Relaxed structures from a DFT study of these cases:
- interstitial N in Ir (Fm-3m)
- a neutral Ir vacancy in Ir (Fm-3m)
- N trapped at a vacancy in Ir (Fm-3m)
- N migration by the interstitial mechanism in Ir (Fm-3m)

They can include metastable forms, forms that only their symmetry keeps from distorting, and reference structures, such as a clean host or a free molecule. Many lattices were held, and may come from another functional. Learned potentials proposed many of the starting structures, and made any amorphous part.

A supercell (108 Ir and 1 N atoms), relaxed in r2SCAN:
109
Lattice="0 -11.5584 0 -11.5584 0 0 0 0 -11.5584" pbc="T T T"
Ir -7.567 -9.771 -9.771
Ir -9.771 -7.567 -9.771
Ir -3.849 -9.633 -9.633
Ir -0.013 -9.635 -9.635
Ir -5.767 -7.703 -9.635
Ir -1.931 -7.705 -9.633
Ir -7.703 -5.767 -9.635
Ir -3.85 -5.774 -9.633
Ir -0.035 -5.745 -9.633
Ir -5.774 -3.85 -9.633
Ir -9.633 -3.849 -9.633
Ir -1.933 -3.846 -9.634
Ir -7.705 -1.931 -9.633
Ir -3.846 -1.934 -9.634
Ir -0.006 -1.93 -9.633
Ir -9.635 -0.013 -9.635
Ir -5.744 -0.035 -9.633
Ir -1.93 -0.006 -9.633
N -8.669 -8.669 -8.669
Ir -5.767 -9.636 -7.702
Ir -1.93 -9.633 -7.705
Ir -3.849 -7.705 -7.705
Ir -0.012 -7.703 -7.702
Ir -9.635 -5.767 -7.702
Ir -1.929 -5.774 -7.705
Ir -5.744 -5.744 -7.704
Ir -0.006 -3.85 -7.705
Ir -7.705 -3.849 -7.705
Ir -3.846 -3.846 -7.703
Ir -9.633 -1.931 -7.705
Ir -5.774 -1.93 -7.705
Ir -1.933 -1.933 -7.703
Ir -7.703 -0.013 -7.702
Ir -3.85 -0.006 -7.705
Ir -0.035 -0.035 -7.704
Ir -9.771 -9.771 -7.567
Ir -7.567 -7.567 -7.567
Ir -7.703 -9.635 -5.767
Ir -3.85 -9.633 -5.774
Ir -9.635 -7.703 -5.767
Ir -1.929 -7.705 -5.774
Ir -3.844 -5.775 -5.775
Ir 0 -5.779 -5.779
Ir -9.633 -3.85 -5.774
Ir -1.927 -3.853 -5.779
Ir -5.775 -3.845 -5.774
Ir -7.705 -1.93 -5.774
Ir -3.853 -1.927 -5.779
Ir -0.005 -1.935 -5.774
Ir -5.779 0 -5.779
Ir -1.935 -0.005 -5.775
Ir -0.035 -9.633 -5.744
Ir -5.745 -7.705 -5.744
Ir -7.705 -5.745 -5.744
Ir -9.633 -0.035 -5.744
Ir -1.927 -5.779 -3.852
Ir 0 -3.853 -3.852
Ir -5.779 -1.927 -3.852
Ir -3.852 -0.001 -3.852
Ir -9.633 -9.633 -3.849
Ir -5.774 -9.633 -3.85
Ir -1.933 -9.635 -3.846
Ir -7.705 -7.705 -3.849
Ir -3.846 -7.704 -3.846
Ir -0.006 -7.705 -3.85
Ir -9.633 -5.774 -3.85
Ir -5.775 -5.775 -3.844
Ir -3.85 -3.85 -3.85
Ir -7.704 -3.846 -3.846
Ir -9.634 -1.934 -3.846
Ir -1.929 -1.93 -3.85
Ir -7.705 -0.006 -3.85
Ir -0.005 -0.005 -3.844
Ir -7.705 -9.633 -1.93
Ir -3.846 -9.635 -1.933
Ir -0.006 -9.633 -1.929
Ir -9.633 -7.705 -1.93
Ir -5.774 -7.705 -1.929
Ir -1.933 -7.703 -1.933
Ir -7.705 -5.774 -1.929
Ir -3.852 -5.779 -1.927
Ir -0.005 -5.775 -1.935
Ir -5.779 -3.853 -1.927
Ir -1.929 -3.85 -1.929
Ir -9.635 -3.846 -1.933
Ir -7.703 -1.933 -1.933
Ir -3.85 -1.93 -1.929
Ir 0 -1.927 -1.927
Ir -9.633 -0.006 -1.93
Ir -5.775 -0.005 -1.935
Ir -1.927 -0.001 -1.927
Ir -9.635 -9.636 -0.012
Ir -5.744 -9.634 -0.035
Ir -1.93 -9.633 -0.006
Ir -7.703 -7.703 -0.013
Ir -3.85 -7.705 -0.006
Ir -0.035 -7.705 -0.035
Ir -5.779 -5.779 0
Ir -1.935 -5.775 -0.005
Ir -9.634 -5.745 -0.035
Ir -7.705 -3.85 -0.006
Ir -3.853 -3.853 0
Ir -0.005 -3.845 -0.005
Ir -9.633 -1.93 -0.006
Ir -5.775 -1.935 -0.005
Ir -1.927 -1.927 0
Ir -7.705 -0.035 -0.035
Ir -3.844 -0.005 -0.005
Ir 0 0 0

A supercell (107 Ir and 1 N atoms), relaxed in r2SCAN:
108
Lattice="0 -11.5584 0 -11.5584 0 0 0 0 -11.5584" pbc="T T T"
Ir -5.78 -9.634 -11.557
Ir -1.926 -5.779 -11.557
Ir -11.555 -3.832 -11.555
Ir -7.728 -0.004 -11.555
Ir -9.613 -9.635 -11.54
Ir -1.916 -9.643 -11.517
Ir -11.542 -7.708 -11.542
Ir -1.925 -1.947 -11.54
Ir -3.852 -0.018 -11.542
Ir 0 -1.904 -9.655
Ir -9.655 -0.001 -9.655
Ir -11.54 -9.634 -9.613
Ir -7.706 -9.633 -9.631
Ir -3.848 -9.63 -9.641
Ir -9.626 -7.704 -9.626
Ir -5.781 -7.702 -9.632
Ir -1.929 -7.712 -9.641
Ir -7.703 -5.776 -9.629
Ir -3.857 -5.779 -9.632
Ir 0 -5.78 -9.631
Ir -5.783 -3.856 -9.629
Ir -1.927 -3.853 -9.631
Ir -9.633 -3.849 -9.633
Ir -7.711 -1.927 -9.633
Ir -3.856 -1.933 -9.626
Ir -5.78 -0.001 -9.631
Ir -1.925 -0.019 -9.613
Ir -9.631 -9.633 -7.706
Ir -5.777 -9.628 -7.707
Ir -1.929 -9.63 -7.708
Ir -7.705 -7.707 -7.705
Ir -3.854 -7.706 -7.708
Ir -0.002 -7.705 -7.704
Ir -9.629 -5.776 -7.703
Ir -5.779 -5.781 -7.705
Ir -1.931 -5.783 -7.707
Ir -7.709 -3.851 -7.708
Ir -3.853 -3.855 -7.705
Ir -0.002 -3.849 -7.71
Ir -9.633 -1.927 -7.711
Ir -5.783 -1.93 -7.703
Ir -1.927 -1.929 -7.706
Ir -11.555 -0.004 -7.728
Ir -7.711 0.001 -7.71
Ir -3.855 0.001 -7.704
Ir -5.796 -11.556 -5.796
Ir -11.557 -9.634 -5.78
Ir -7.707 -9.628 -5.777
Ir -3.852 -9.634 -5.775
Ir -9.632 -7.702 -5.781
Ir -5.78 -7.706 -5.78
Ir -1.925 -7.707 -5.775
Ir -7.705 -5.781 -5.779
Ir -3.853 -5.78 -5.78
Ir -0.004 -5.763 -5.796
Ir -9.629 -3.856 -5.783
Ir -5.779 -3.855 -5.779
Ir -1.931 -3.852 -5.777
Ir -7.703 -1.93 -5.783
Ir -3.857 -1.927 -5.781
Ir 0 -1.928 -5.78
Ir -9.631 -0.001 -5.779
Ir -1.926 -0.002 -5.78
Ir -5.775 -9.634 -3.852
Ir -1.931 -9.628 -3.866
Ir -7.708 -7.706 -3.854
Ir -3.855 -7.704 -3.855
Ir -0.001 -7.692 -3.867
Ir -9.632 -5.779 -3.857
Ir -5.78 -5.78 -3.853
Ir -1.925 -5.785 -3.852
Ir -7.705 -3.855 -3.852
Ir -3.854 -3.852 -3.854
Ir -0.002 -3.855 -3.854
Ir -9.626 -1.933 -3.856
Ir -5.781 -1.927 -3.857
Ir -11.542 -0.018 -3.852
Ir -7.704 0.001 -3.855
Ir -3.867 0 -3.867
Ir -9.641 -9.63 -3.848
Ir -1.929 -1.919 -3.848
Ir -11.518 -9.643 -1.916
Ir -7.708 -9.63 -1.929
Ir -3.866 -9.628 -1.931
Ir -9.641 -7.712 -1.929
Ir -5.775 -7.707 -1.925
Ir -1.931 -7.693 -1.931
Ir -11.557 -5.779 -1.926
Ir -7.707 -5.782 -1.931
Ir -3.852 -5.785 -1.925
Ir -9.631 -3.853 -1.927
Ir -5.777 -3.852 -1.931
Ir -1.929 -3.851 -1.929
Ir -11.54 -1.946 -1.925
Ir -7.706 -1.929 -1.926
Ir -3.848 -1.919 -1.929
Ir -9.613 -0.019 -1.925
Ir -5.78 -0.002 -1.926
Ir -1.916 -0.042 -1.917
N -0.584 -10.977 -0.583
Ir -7.704 -7.705 -0.002
Ir -3.867 -7.692 -0.001
Ir -9.631 -5.78 0
Ir -5.796 -5.763 -0.004
Ir -3.855 -3.855 -0.002
Ir -7.711 -3.849 -0.002
Ir -9.655 -1.904 0
Ir -5.78 -1.928 0
